Relaxed structures: P63/mmc WS2(0001) on I-42d CuBSe2(101)

10 cells of WS2(0001) on 3 of CuBSe2(101), with [1-210] along [11-1]; the film is strained by +5.0% and −4.7% in the plane and +0.6% along its normal. The learned potential PET-MAD placed the film on the substrate, for up to three pairs of terminations. DFT then relaxed up to 6 Å on each side of the interface, with the rest of the substrate held and the rest of the film rigid, and the same atoms of each slab alone.

The interface (24 B, 24 Cu, 80 S, 48 Se and 40 W atoms), relaxed in r2SCAN+rVV10:
216
Lattice="-2.6367 5.4954 0 -13.1833 -5.4954 0 0 0 56" pbc="T T F"
Se -11.901 0.525 7.265
Se -6.628 0.525 7.265
Se -1.355 0.525 7.265
Se -14.73 -1.684 7.963
Se -9.457 -1.684 7.963
Se -4.183 -1.684 7.963
B -10.257 -3.503 8.149
B -7.62 1.992 8.149
B -2.347 1.992 8.149
B -10.555 -0.084 8.683
B -5.281 -0.084 8.683
B -2.645 5.412 8.683
Se -11.946 -3.863 9.078
Se -9.309 1.632 9.078
Se -4.036 1.632 9.078
Cu -13.241 -2.025 9.811
Cu -7.968 -2.025 9.811
Cu -5.331 3.471 9.811
Se -11.615 -0.426 10.437
Se -6.342 -0.426 10.437
Se -1.069 -0.426 10.437
Cu -10.543 -4.206 10.97
Cu -7.906 1.29 10.97
Cu -2.633 1.29 10.97
Se -14.504 -2.399 11.786
Se -9.231 -2.399 11.786
Se -6.594 3.096 11.786
B -10.549 -0.838 12.162
B -5.276 -0.838 12.162
B -2.639 4.658 12.162
Se -12.108 -4.635 12.729
Se -9.472 0.86 12.729
Se -4.198 0.86 12.729
B -13.183 -2.945 13.308
B -7.91 -2.945 13.308
B -5.273 2.55 13.308
Se -11.865 -1.372 13.673
Se -6.592 -1.372 13.673
Se -3.955 4.124 13.673
Cu -13.183 0.435 14.464
Cu -7.91 0.435 14.464
Cu -2.637 0.435 14.464
Se -8.985 -3.37 15.043
Se -6.348 2.125 15.043
Se -1.075 2.125 15.043
Cu -10.547 -1.68 15.621
Cu -5.273 -1.68 15.621
Cu -2.637 3.815 15.621
Se -14.502 0.127 16.413
Se -9.228 0.127 16.413
Se -3.955 0.127 16.413
B -13.183 -3.795 16.778
B -10.547 1.7 16.778
B -5.273 1.7 16.778
Se -12.108 -2.105 17.356
Se -6.835 -2.105 17.356
Se -4.198 3.39 17.356
B -13.183 -0.415 17.934
B -7.91 -0.415 17.934
B -2.637 -0.415 17.934
Se -11.865 1.158 18.299
Se -6.592 1.158 18.299
Se -1.318 1.158 18.299
Cu -10.547 -2.53 19.091
Cu -7.91 2.965 19.091
Cu -2.637 2.965 19.091
Se -14.277 -0.849 19.673
Se -8.988 -0.839 19.662
Se -3.713 -0.835 19.701
Cu -10.526 0.847 20.22
Cu -13.234 -4.695 20.27
Cu -5.306 0.837 20.296
Se -11.91 -2.863 20.966
Se -9.251 2.685 20.988
Se -3.96 2.664 21.024
B -13.181 -1.289 21.398
B -7.914 -1.263 21.401
B -5.273 4.207 21.453
Se -12.111 0.407 21.891
Se -6.901 0.446 22.014
Se -1.573 0.414 22.029
B -10.589 -3.388 22.439
B -8.059 2.139 22.559
B -2.701 2.123 22.566
Se -9.274 -1.823 22.87
Se -14.495 -1.821 22.976
Se -6.646 3.669 22.981
Cu -10.407 0.183 23.414
Cu -5.082 0.251 23.414
Cu -12.939 -5.241 23.473
Se -11.192 -3.898 24.294
Se -8.898 1.673 24.337
Se -3.467 1.637 24.363
Cu -13.058 -2.637 24.631
Cu -8.343 -2.844 24.806
Cu -5.384 2.838 24.795
S -12.504 -2.481 27.022
S -9.195 -2.503 26.979
S -10.568 0.258 27.012
S -6.069 -2.453 27.107
S -13.769 0.231 27.068
S -4.262 0.247 27.097
S -7.4 0.261 27.067
S -1.106 0.264 27.051
S -5.588 3.01 27.053
S -2.402 3.023 27.086
W -10.786 -1.577 28.544
W -12.643 -4.305 28.609
W -7.611 -1.556 28.632
W -12.102 1.171 28.571
W -8.936 1.187 28.613
W -5.781 1.182 28.642
W -2.616 1.192 28.633
W -3.931 3.941 28.626
W -13.965 -1.557 28.651
W -4.461 -1.556 28.666
S -9.279 -2.501 30.124
S -10.59 0.232 30.129
S -12.4 -2.476 30.156
S -6.111 -2.496 30.207
S -13.737 0.285 30.174
S -7.429 0.263 30.194
S -4.251 0.274 30.211
S -1.081 0.272 30.183
S -5.56 3.01 30.194
S -2.416 3.015 30.202
S -13.907 -3.449 33.351
S -10.743 -3.449 33.351
S -15.225 -0.702 33.351
S -12.061 -0.702 33.351
S -8.897 -0.702 33.351
S -5.733 -0.702 33.351
S -2.569 -0.702 33.351
S -10.216 2.046 33.351
S -7.052 2.046 33.351
S -3.888 2.046 33.351
W -12.387 -4.373 34.913
W -13.705 -1.625 34.913
W -10.541 -1.625 34.913
W -7.377 -1.625 34.913
W -4.213 -1.625 34.913
W -11.86 1.123 34.913
W -8.696 1.123 34.913
W -5.532 1.123 34.913
W -2.368 1.123 34.913
W -3.686 3.87 34.913
S -13.906 -3.45 36.475
S -10.742 -3.45 36.475
S -15.225 -0.702 36.475
S -12.061 -0.702 36.475
S -8.897 -0.702 36.475
S -5.733 -0.702 36.475
S -2.568 -0.702 36.475
S -10.215 2.046 36.475
S -7.051 2.046 36.475
S -3.887 2.046 36.475
S -12.383 -4.365 39.595
S -13.701 -1.618 39.595
S -10.537 -1.618 39.595
S -7.373 -1.618 39.595
S -4.209 -1.618 39.595
S -11.856 1.13 39.595
S -8.691 1.13 39.595
S -5.528 1.13 39.595
S -2.364 1.13 39.595
S -3.682 3.878 39.595
W -13.903 -3.442 41.157
W -10.739 -3.442 41.157
W -15.221 -0.694 41.157
W -12.057 -0.694 41.157
W -8.893 -0.694 41.157
W -5.729 -0.694 41.157
W -2.565 -0.694 41.157
W -10.212 2.053 41.157
W -7.048 2.053 41.157
W -3.884 2.053 41.157
S -12.384 -4.366 42.718
S -13.702 -1.619 42.718
S -10.538 -1.619 42.718
S -7.374 -1.619 42.718
S -4.21 -1.619 42.718
S -11.856 1.129 42.718
S -8.692 1.129 42.718
S -5.528 1.129 42.718
S -2.364 1.129 42.718
S -3.683 3.877 42.718
S -13.982 -3.42 45.778
S -10.818 -3.42 45.778
S -15.3 -0.672 45.778
S -12.136 -0.672 45.778
S -8.972 -0.672 45.778
S -5.808 -0.672 45.778
S -2.644 -0.672 45.778
S -10.29 2.076 45.778
S -7.127 2.076 45.778
S -3.963 2.076 45.778
W -12.461 -4.345 47.34
W -13.779 -1.598 47.34
W -10.615 -1.598 47.34
W -7.451 -1.598 47.34
W -4.287 -1.598 47.34
W -11.934 1.15 47.34
W -8.77 1.15 47.34
W -5.606 1.15 47.34
W -2.442 1.15 47.34
W -3.76 3.898 47.34
S -13.976 -3.422 48.903
S -10.812 -3.422 48.903
S -15.295 -0.674 48.903
S -12.131 -0.674 48.903
S -8.967 -0.674 48.903
S -5.803 -0.674 48.903
S -2.639 -0.674 48.903
S -10.285 2.073 48.903
S -7.121 2.073 48.903
S -3.957 2.073 48.903

The strained slab of P63/mmc WS2(0001) alone (80 S and 40 W atoms), relaxed in r2SCAN+rVV10:
120
Lattice="-2.6367 5.4954 0 -13.1833 -5.4954 0 0 0 35.84" pbc="T T F"
S -12.446 -2.465 7.02
S -9.282 -2.465 7.02
S -6.118 -2.465 7.02
S -13.764 0.283 7.02
S -10.601 0.283 7.02
S -7.436 0.282 7.02
S -4.273 0.283 7.02
S -1.108 0.282 7.02
S -5.591 3.03 7.02
S -2.427 3.031 7.02
W -12.652 -4.289 8.579
W -13.97 -1.541 8.579
W -10.807 -1.541 8.579
W -7.643 -1.541 8.579
W -4.479 -1.541 8.579
W -12.125 1.207 8.579
W -8.961 1.207 8.579
W -5.797 1.207 8.579
W -2.633 1.207 8.579
W -3.951 3.954 8.579
S -12.446 -2.465 10.137
S -9.283 -2.465 10.137
S -6.118 -2.465 10.137
S -13.765 0.283 10.137
S -10.6 0.282 10.137
S -7.437 0.282 10.137
S -4.272 0.282 10.137
S -1.109 0.283 10.136
S -5.591 3.03 10.137
S -2.427 3.03 10.137
S -13.998 -3.415 13.205
S -10.834 -3.415 13.205
S -15.317 -0.668 13.205
S -12.153 -0.668 13.205
S -8.989 -0.668 13.205
S -5.825 -0.668 13.205
S -2.661 -0.668 13.205
S -10.307 2.08 13.205
S -7.143 2.08 13.205
S -3.979 2.08 13.205
W -12.478 -4.339 14.767
W -13.797 -1.591 14.767
W -10.633 -1.591 14.767
W -7.468 -1.591 14.767
W -4.305 -1.591 14.767
W -11.951 1.157 14.767
W -8.787 1.157 14.767
W -5.623 1.157 14.767
W -2.459 1.157 14.767
W -3.777 3.904 14.767
S -13.997 -3.415 16.33
S -10.833 -3.415 16.33
S -15.316 -0.668 16.33
S -12.152 -0.668 16.33
S -8.988 -0.668 16.33
S -5.824 -0.668 16.33
S -2.66 -0.668 16.33
S -10.306 2.08 16.33
S -7.142 2.08 16.33
S -3.978 2.08 16.33
S -12.474 -4.331 19.449
S -13.792 -1.584 19.449
S -10.628 -1.584 19.449
S -7.464 -1.584 19.449
S -4.3 -1.584 19.449
S -11.947 1.164 19.449
S -8.783 1.164 19.449
S -5.619 1.164 19.449
S -2.455 1.164 19.449
S -3.773 3.912 19.449
W -13.994 -3.408 21.011
W -10.83 -3.408 21.011
W -15.312 -0.66 21.011
W -12.148 -0.66 21.011
W -8.984 -0.66 21.011
W -5.82 -0.66 21.011
W -2.656 -0.66 21.011
W -10.303 2.087 21.011
W -7.139 2.087 21.011
W -3.975 2.087 21.011
S -12.475 -4.332 22.572
S -13.793 -1.585 22.572
S -10.629 -1.585 22.572
S -7.465 -1.585 22.572
S -4.301 -1.585 22.572
S -11.948 1.163 22.572
S -8.784 1.163 22.572
S -5.62 1.163 22.572
S -2.456 1.163 22.572
S -3.774 3.911 22.572
S -14.073 -3.386 25.632
S -10.909 -3.386 25.632
S -15.391 -0.638 25.632
S -12.227 -0.638 25.632
S -9.063 -0.638 25.632
S -5.899 -0.638 25.632
S -2.735 -0.638 25.632
S -10.382 2.11 25.632
S -7.218 2.11 25.632
S -4.054 2.11 25.632
W -12.552 -4.311 27.194
W -13.871 -1.563 27.194
W -10.707 -1.563 27.194
W -7.543 -1.563 27.194
W -4.378 -1.563 27.194
W -12.025 1.184 27.194
W -8.861 1.184 27.194
W -5.697 1.184 27.194
W -2.533 1.184 27.194
W -3.851 3.932 27.194
S -14.067 -3.388 28.758
S -10.903 -3.388 28.758
S -15.386 -0.64 28.758
S -12.222 -0.64 28.758
S -9.058 -0.64 28.758
S -5.894 -0.64 28.758
S -2.73 -0.64 28.758
S -10.376 2.107 28.758
S -7.212 2.107 28.758
S -4.048 2.107 28.758

The interface (24 B, 24 Cu, 80 S, 48 Se and 40 W atoms), relaxed in r2SCAN+rVV10:
216
Lattice="-2.6367 5.4954 0 -13.1833 -5.4954 0 0 0 56" pbc="T T F"
Se -11.225 -2.84 7.056
Se -8.588 2.655 7.056
Se -3.315 2.655 7.056
Cu -13.1 -3.973 7.326
Cu -10.464 1.523 7.326
Cu -5.19 1.523 7.326
Cu -12.933 -1.572 8.108
Cu -7.66 -1.572 8.108
Cu -5.023 3.924 8.108
Se -11.939 0.511 8.658
Se -6.666 0.511 8.658
Se -1.393 0.511 8.658
B -10.606 -3.339 8.956
B -7.97 2.156 8.956
B -2.696 2.156 8.956
Se -14.748 -1.676 9.585
Se -9.474 -1.676 9.585
Se -4.201 -1.676 9.585
B -13.181 -5.471 10.154
B -10.544 0.025 10.154
B -5.271 0.025 10.154
Se -11.88 -3.896 10.521
Se -9.243 1.599 10.521
Se -3.97 1.599 10.521
Cu -13.186 -2.085 11.311
Cu -7.912 -2.085 11.311
Cu -5.276 3.41 11.311
Se -11.621 -0.406 11.886
Se -6.348 -0.406 11.886
Se -1.075 -0.406 11.886
Cu -10.547 -4.21 12.461
Cu -7.91 1.285 12.461
Cu -2.637 1.285 12.461
Se -14.502 -2.403 13.252
Se -9.228 -2.403 13.252
Se -6.592 3.092 13.252
B -10.547 -0.83 13.617
B -5.273 -0.83 13.617
B -2.637 4.666 13.617
Se -12.108 -4.635 14.196
Se -9.472 0.86 14.196
Se -4.198 0.86 14.196
B -13.183 -2.945 14.774
B -7.91 -2.945 14.774
B -5.273 2.55 14.774
Se -11.865 -1.372 15.139
Se -6.592 -1.372 15.139
Se -3.955 4.124 15.139
Cu -13.183 0.435 15.931
Cu -7.91 0.435 15.931
Cu -2.637 0.435 15.931
Se -8.985 -3.37 16.509
Se -6.348 2.125 16.509
Se -1.075 2.125 16.509
Cu -10.547 -1.68 17.087
Cu -5.273 -1.68 17.087
Cu -2.637 3.815 17.087
Se -14.502 0.127 17.879
Se -9.228 0.127 17.879
Se -3.955 0.127 17.879
B -13.183 -3.795 18.244
B -10.547 1.7 18.244
B -5.273 1.7 18.244
Se -12.108 -2.105 18.822
Se -6.835 -2.105 18.822
Se -4.198 3.39 18.822
B -13.196 -0.409 19.391
B -7.922 -0.409 19.385
B -2.647 -0.408 19.386
Se -11.881 1.154 19.765
Se -6.605 1.154 19.76
Se -1.33 1.155 19.765
Cu -10.567 -2.546 20.625
Cu -7.925 2.946 20.623
Cu -2.651 2.949 20.624
Se -14.264 -0.813 21.112
Se -8.992 -0.813 21.099
Se -3.716 -0.816 21.097
Cu -5.361 0.776 21.738
Cu -13.274 -4.713 21.755
Cu -10.653 0.768 21.755
Se -11.985 -2.879 22.476
Se -9.361 2.604 22.452
Se -4.081 2.611 22.464
B -7.926 -1.16 22.831
B -5.299 4.333 22.84
B -13.211 -1.157 22.86
B -10.264 -3.235 23.332
B -7.635 2.246 23.288
B -2.362 2.25 23.316
Se -12.126 0.432 23.608
Se -6.843 0.429 23.576
Se -1.58 0.426 23.59
Se -14.56 -1.799 24.246
Se -9.269 -1.772 24.228
Se -6.667 3.708 24.208
S -12.329 -3.289 27.292
S -9.176 -3.3 27.308
S -13.647 -0.53 27.305
S -10.493 -0.54 27.301
S -7.327 -0.545 27.291
S -4.158 -0.525 27.312
S -8.644 2.205 27.286
S -5.471 2.202 27.3
S -2.323 2.201 27.298
S -3.634 4.949 27.291
W -10.811 -4.211 28.869
W -12.13 -1.466 28.86
W -8.967 -1.468 28.856
W -5.802 -1.465 28.852
W -10.283 1.282 28.861
W -7.119 1.282 28.851
W -3.955 1.286 28.873
W -0.791 1.281 28.851
W -5.274 4.029 28.86
W -2.109 4.03 28.853
S -12.341 -3.289 30.419
S -9.168 -3.288 30.424
S -13.655 -0.544 30.422
S -10.488 -0.543 30.42
S -7.325 -0.542 30.412
S -4.163 -0.545 30.423
S -8.641 2.207 30.412
S -5.486 2.208 30.423
S -2.308 2.209 30.419
S -3.632 4.955 30.414
S -12.71 -5.063 33.587
S -14.029 -2.316 33.587
S -10.865 -2.316 33.587
S -7.7 -2.316 33.587
S -12.183 0.432 33.587
S -9.019 0.432 33.587
S -5.855 0.432 33.587
S -2.691 0.432 33.587
S -7.173 3.18 33.587
S -4.009 3.18 33.587
W -11.066 -4.14 35.149
W -12.385 -1.392 35.149
W -9.22 -1.392 35.149
W -6.056 -1.392 35.149
W -10.539 1.355 35.149
W -7.375 1.355 35.149
W -4.211 1.355 35.149
W -1.047 1.355 35.149
W -5.529 4.103 35.149
W -2.365 4.103 35.149
S -12.711 -5.063 36.711
S -14.029 -2.316 36.711
S -10.865 -2.316 36.711
S -7.701 -2.316 36.711
S -12.184 0.432 36.711
S -9.02 0.432 36.711
S -5.856 0.432 36.711
S -2.692 0.432 36.711
S -7.174 3.18 36.711
S -4.01 3.18 36.711
S -11.07 -4.147 39.831
S -12.389 -1.4 39.831
S -9.225 -1.4 39.831
S -6.061 -1.4 39.831
S -10.543 1.348 39.831
S -7.379 1.348 39.831
S -4.215 1.348 39.831
S -1.051 1.348 39.831
S -5.533 4.096 39.831
S -2.37 4.096 39.831
W -12.714 -5.071 41.392
W -14.033 -2.323 41.392
W -10.869 -2.323 41.392
W -7.705 -2.323 41.392
W -12.187 0.425 41.392
W -9.023 0.425 41.392
W -5.859 0.425 41.392
W -2.695 0.425 41.392
W -7.177 3.172 41.392
W -4.013 3.172 41.392
S -11.07 -4.146 42.953
S -12.388 -1.399 42.953
S -9.224 -1.399 42.953
S -6.06 -1.399 42.953
S -10.542 1.349 42.953
S -7.378 1.349 42.953
S -4.214 1.349 42.953
S -1.05 1.349 42.953
S -5.533 4.097 42.953
S -2.369 4.097 42.953
S -12.635 -5.093 46.013
S -13.954 -2.345 46.013
S -10.79 -2.345 46.013
S -7.626 -2.345 46.013
S -12.108 0.402 46.013
S -8.944 0.402 46.013
S -5.78 0.402 46.013
S -2.616 0.402 46.013
S -7.098 3.15 46.013
S -3.934 3.15 46.013
W -10.992 -4.168 47.575
W -12.311 -1.42 47.575
W -9.147 -1.42 47.575
W -5.983 -1.42 47.575
W -10.465 1.328 47.575
W -7.301 1.328 47.575
W -4.137 1.328 47.575
W -0.973 1.328 47.575
W -5.455 4.076 47.575
W -2.291 4.076 47.575
S -12.641 -5.091 49.139
S -13.959 -2.343 49.139
S -10.795 -2.343 49.139
S -7.631 -2.343 49.139
S -12.114 0.405 49.139
S -8.95 0.405 49.139
S -5.786 0.405 49.139
S -2.622 0.405 49.139
S -7.104 3.152 49.139
S -3.94 3.152 49.139
